Relaxed point defects in La4Au2Bi (I-42d)

Each is one defect in a periodic cell, named by the atoms that it adds and removes. Nearby atoms may have rearranged, and its site needn't be the most stable one. Unless it was free, the lattice is the bulk crystal's, which may come from another functional.

One Bi vacancy (Au16Bi7La32), relaxed in r2SCAN+rVV10:
55
Lattice="0 -9.8027 9.0425 9.8027 0 9.0425 0 9.8027 9.0425" pbc="T T T"
La 0.627 -1.767 2.938
Au 2.415 1.18 3.318
Au 1.209 -2.454 5.657
La 1.736 0.681 6.12
Bi 4.878 0.01 6.768
La 4.251 -3.156 7.415
Au 2.473 3.73 7.921
La 0.633 -3.201 8.391
La 0.591 6.811 8.514
Bi 0 0 9.043
La 6.811 -0.591 9.571
La 3.201 0.633 9.694
Au 3.73 -2.473 10.164
Au 6.232 2.433 10.159
Au 3.57 7.369 10.159
La 3.165 -5.606 10.656
La 6.638 -4.196 10.656
La 3.156 4.251 10.67
Bi 0.01 -4.878 11.317
La 0.681 -1.736 11.965
La 9.176 1.767 11.981
Au 7.388 -1.18 12.361
Au 2.454 1.209 12.428
La 5.484 -8.08 12.891
La 4.319 -1.723 12.891
La 5.575 1.752 12.909
La 4.228 8.051 12.909
Bi 4.901 -4.901 13.564
Bi 4.901 4.901 13.564
La 1.723 -5.484 14.236
La 8.08 -4.319 14.236
La 1.752 4.228 14.219
La 8.051 5.575 14.219
Au 8.594 2.454 14.7
Au 8.623 -7.388 14.767
Au 1.18 -2.415 14.767
La 1.767 0.627 15.147
La 8.067 -0.681 15.163
Bi 4.924 -0.01 15.81
La 5.606 -6.638 16.471
La 4.196 -3.165 16.471
La 5.551 3.156 16.458
Au 7.33 -3.73 16.964
Au 2.433 3.57 16.968
Au 7.369 6.232 16.968
La 9.169 3.201 17.433
La 9.212 -6.811 17.557
La 2.991 0.591 18.614
La 6.601 -0.633 18.737
Au 6.073 2.473 19.206
La 6.646 -4.251 19.712
Bi 9.793 4.878 20.36
La 9.122 1.736 21.007
Au 7.349 -1.209 21.47
La 8.035 -0.627 24.189
